Trigonal Nb5Mo from first principles

This crystal was built from V5Mo (P-3m1; itself a constructed crystal) by replacing V by Nb.

How was it computed?
The geometry is from r2SCAN (our DFT code, 500 eV cutoff) under symmetry constraints. Values from the hybrid HSE06 (our DFT code), PBEsol (our DFT code) and the machine-learned potential MACE-MPA-0 follow a separate relaxation.

Computing times, on virtual CPUs of a shared AMD EPYC server
Method | k-points | One run
r2SCAN (our DFT code) | 10×10×7 | 48 s on 1 CPU
r2SCAN (VASP) | 10×10×7 | not given
PBEsol (our DFT code) | 10×10×7 | 31 s on 1 CPU
r2SCAN+SOC (our DFT code) | 10×10×7 | 2.2 min on 2 CPUs
MS0 (VASP) | 10×10×7 | not given
HSE06 (our DFT code) | 8×8×6 | 39 s on 6 CPUs
MACE-MPA-0 | n/a | under 1 s on 1 CPU
One run is the wall time to compute the 6-atom cell from scratch, at fixed geometry with those k-points, plus any analysis of its bands, orbitals and charges, which differs between methods.

HSE06 tends to make a metal's bands too wide and its moments too large, so a GGA is often nearer to measurement. The density of states is a broadened average over interpolated bands, and can be 20% or more from the value at the Fermi level itself.

Where are the atoms?
The crystal is trigonal (P-3m1). Its primitive cell in extended XYZ format, in Å:
6
Lattice="4.624 0 0 -2.312 4.0045 0 0 0 5.6831" pbc="T T T"
Nb 0 0 0
Nb 0 2.67 0.933
Nb 2.312 1.335 4.75
Nb 0 2.67 3.751
Nb 2.312 1.335 1.933
Mo 0 0 2.842

What does the calculation predict?
Property | Method and value
Formation energy (eV/atom) | r2SCAN gives −0.039, HSE06 gives −0.035, PBEsol gives −0.040, MACE-MPA-0 gives −0.038
Volume per atom (Å³) | r2SCAN gives 17.54, HSE06 gives 17.33, PBEsol gives 17.08, MACE-MPA-0 gives 17.72
Bulk modulus (GPa) | r2SCAN gives 188, HSE06 gives 196, PBEsol gives 196, MACE-MPA-0 gives 197
Density of states at E_F (states/eV per atom) | r2SCAN gives 1.21, HSE06 gives 0.96, PBEsol gives 1.24
Shear modulus (GPa) | r2SCAN gives 24, MACE-MPA-0 gives 34
Debye temperature from elasticity (K) | r2SCAN gives 214, MACE-MPA-0 gives 255

It has no band gap in r2SCAN, and the states at the Fermi level are mainly Nb d. It has none in HSE06 either. TM in the program VASP has no result, as its relaxation didn't settle in 14 steps.

What is known of its stability?
At 0 K, PBEsol finds no imaginary vibration at the zone centre.